Relaxed surfaces of SrPdPb (Pnma)

Miller indices refer to the conventional cell with roughly a = 7.7 Å, b = 4.8 Å, c = 8.3 Å. A slab's termination, or an adsorbate's site, needn't be the most stable one. Unless it was free, the lattice is the bulk crystal's, which may come from another functional.

A (101) slab (8 Pb, 8 Pd and 8 Sr atoms), relaxed in r2SCAN:
24
Lattice="4.8536 0 0 0 11.3643 0 0 0 24.8815" pbc="T T F"
Sr 3.64 10.462 7.759
Sr 1.213 5.011 7.943
Pb 3.64 2.572 8.228
Pd 1.213 8.243 8.247
Pd 1.213 1.367 8.971
Pb 3.64 7.311 8.997
Pd 3.64 4.743 10.145
Pb 1.213 10.171 10.187
Pb 1.213 3.45 10.967
Sr 3.64 1.033 11.275
Pd 3.64 9.21 11.364
Sr 1.213 6.958 11.481
Sr 3.64 4.406 13.401
Pd 1.213 2.154 13.518
Sr 1.213 10.331 13.607
Pb 3.64 7.914 13.915
Pb 3.64 1.194 14.695
Pd 1.213 6.621 14.737
Pb 1.213 4.053 15.885
Pd 3.64 9.997 15.91
Pd 3.64 3.121 16.634
Pb 1.213 8.792 16.653
Sr 3.64 6.353 16.938
Sr 1.213 0.902 17.122

A (210) slab (16 Pb, 16 Pd and 16 Sr atoms), relaxed in r2SCAN:
48
Lattice="8.3108 0 0 0 12.422 0 0 0 26.5173" pbc="T T F"
Sr 2.579 3.224 8.133
Sr 1.576 9.435 8.133
Pd 1.072 0.573 8.28
Pd 3.084 6.784 8.28
Pb 0.485 5.969 8.498
Pb 3.671 12.18 8.498
Pb 7.582 2.652 8.835
Pb 4.884 8.863 8.835
Sr 5.653 5.472 9.309
Sr 6.813 11.683 9.309
Pd 4.998 1.986 9.731
Pd 7.469 8.197 9.731
Pd 0.886 4.198 10.787
Pd 3.269 10.409 10.787
Sr 1.534 0.861 11.201
Sr 2.622 7.072 11.201
Pb 3.532 3.659 11.501
Pb 0.624 9.87 11.501
Pb 4.766 0.146 11.931
Pb 7.7 6.357 11.931
Sr 6.744 2.968 12.331
Sr 5.722 9.179 12.331
Pd 5.017 5.752 12.758
Pd 7.45 11.963 12.758
Pd 3.294 1.834 13.759
Pd 0.861 8.045 13.759
Sr 1.566 4.618 14.186
Sr 2.589 10.829 14.186
Pb 0.611 1.228 14.587
Pb 3.545 7.439 14.587
Pb 4.779 3.927 15.017
Pb 7.687 10.138 15.017
Sr 5.689 0.514 15.316
Sr 6.777 6.725 15.316
Pd 7.425 3.388 15.73
Pd 5.041 9.599 15.73
Pd 3.313 5.6 16.786
Pd 0.842 11.811 16.786
Sr 2.657 2.114 17.209
Sr 1.498 8.325 17.209
Pb 0.729 4.934 17.682
Pb 3.426 11.145 17.682
Pb 7.826 1.616 18.019
Pb 4.64 7.827 18.019
Pd 5.227 0.802 18.238
Pd 7.239 7.013 18.238
Sr 5.732 4.361 18.384
Sr 6.734 10.572 18.384

A (110) slab (12 Pb, 12 Pd and 12 Sr atoms), relaxed in r2SCAN:
36
Lattice="8.3108 0 0 0 9.1452 0 0 0 28.0924" pbc="T T F"
Pb 0.478 3.374 8.419
Pd 2.957 4.569 8.425
Sr 5.492 2.966 8.781
Sr 1.431 7.004 8.972
Pb 4.842 6.317 9.447
Pd 1.039 1.157 10.015
Pb 3.614 0.293 10.19
Pd 7.365 5.318 10.163
Sr 6.812 8.701 10.894
Sr 2.612 3.786 11.214
Pb 7.656 2.866 11.612
Pd 3.236 7.112 11.853
Pd 5.006 1.966 12.111
Pb 0.599 6.294 12.366
Sr 5.696 5.412 12.901
Sr 1.565 0.5 13.138
Pb 4.757 8.715 13.653
Pd 0.865 3.813 13.905
Pd 7.446 7.909 14.187
Pb 3.554 3.006 14.44
Sr 6.746 2.076 14.955
Sr 2.615 6.309 15.191
Pb 7.712 5.428 15.726
Pd 3.305 0.61 15.981
Pd 5.075 4.609 16.24
Pb 0.655 8.855 16.481
Sr 5.699 7.935 16.878
Sr 1.499 3.02 17.199
Pb 4.697 2.283 17.902
Pd 0.946 6.403 17.929
Pd 7.272 1.419 18.077
Pb 3.469 5.405 18.645
Sr 6.88 4.717 19.12
Sr 2.818 8.755 19.311
Pd 5.354 7.152 19.667
Pb 7.833 8.347 19.674

A (100) slab (8 Pb, 8 Pd and 8 Sr atoms), relaxed in r2SCAN:
24
Lattice="4.8536 0 0 0 8.3108 0 0 0 30.5316" pbc="T T F"
Sr 1.213 6.701 7.896
Pb 1.213 3.444 8.791
Pd 3.64 5.058 9.188
Pd 1.213 0.847 9.877
Pb 3.64 7.732 10.067
Sr 3.64 2.59 11.139
Sr 1.213 5.713 11.594
Pb 1.213 0.648 12.704
Pd 3.64 7.462 13.011
Pd 1.213 3.309 13.684
Pb 3.64 4.777 13.968
Sr 3.64 1.566 15.096
Sr 1.213 6.744 15.435
Pb 1.213 3.534 16.564
Pd 3.64 5.002 16.847
Pd 1.213 0.848 17.521
Pb 3.64 7.663 17.828
Sr 3.64 2.598 18.938
Sr 1.213 5.721 19.392
Pb 1.213 0.579 20.464
Pd 3.64 7.464 20.655
Pd 1.213 3.253 21.343
Pb 3.64 4.867 21.74
Sr 3.64 1.61 22.636
